NaLi3HfS4 (P-43m)

This crystal was built from NaAg3HfS4 (P-43m; itself a constructed crystal) by replacing Ag by Li.

r2SCAN: meta-GGA DFT (our DFT code), gave the structure
G0W0@r2SCAN: many-body GW (VASP), at the r2SCAN geometry
PBEsol: plane-wave DFT (our DFT code), relaxed for itself
MACE-MPA-0: machine-learned potential, relaxed for itself

Computing times, on virtual CPUs of a shared AMD EPYC server
Method | k-points | One run
r2SCAN (our DFT code) | 4×4×4 | 20 s on 1 CPU
PBEsol (our DFT code) | 4×4×4 | 15 s on 1 CPU
r2SCAN+D3(BJ) (our DFT code) | 4×4×4 | 16 s on 1 CPU
HSE06 (VASP) | 2×2×2 | not given
DD-RSH-CAM (VASP) | 2×2×2 | not given
G0W0@r2SCAN (VASP) | 2×2×2 | not given
evGW0@r2SCAN (VASP) | 2×2×2 | not given
MACE-MPA-0 | n/a | under 1 s on 1 CPU
One run is the wall time to compute the 9-atom cell from scratch, at fixed geometry with those k-points, plus any analysis of its bands, orbitals and charges, which differs between methods. One run of DD-RSH-CAM (VASP) leaves out the run for its permittivity.

The G0W0@r2SCAN k-mesh misses a band edge, which was reached by a step of 0.19 eV along the r2SCAN bands. The formation energy's elemental references include the S8 molecule.

The crystal is cubic, P-43m (No. 215), with a = 6.029 Å. Its sites are Na 1a (0, 0, 0); S 4e (0.274, 0.274, 0.274); Li 3c (0, 1/2, 1/2); Hf 1b (1/2, 1/2, 1/2). Na has 4 S at 2.86 Å.

Property | Method and value
Band gap (eV) | r2SCAN gives 3.92, G0W0@r2SCAN gives 5.62, PBEsol gives 3.46
Formation energy (eV/atom) | r2SCAN gives −1.543, PBEsol gives −1.339, MACE-MPA-0 gives −1.351
Volume per atom (Å³) | r2SCAN gives 24.36, PBEsol gives 23.93, MACE-MPA-0 gives 25.21
Mean static permittivity | r2SCAN gives 5.8, PBEsol gives 6.0
Bulk modulus (GPa) | PBEsol gives 23, MACE-MPA-0 gives 25
Harmonic-mean electron mass (m_e) | r2SCAN gives 1.069, PBEsol gives 1.025
Harmonic-mean hole mass (m_e) | r2SCAN gives 1.98, PBEsol gives 1.94
Long-wavelength refractive index | r2SCAN gives 1.79, PBEsol gives 1.85

In r2SCAN the gap is indirect; the valence edge is mainly S p. The self-consistent evGW0@r2SCAN in the program VASP gives a band gap of 5.82 eV.

At 0 K, r2SCAN finds no imaginary vibration at the zone centre.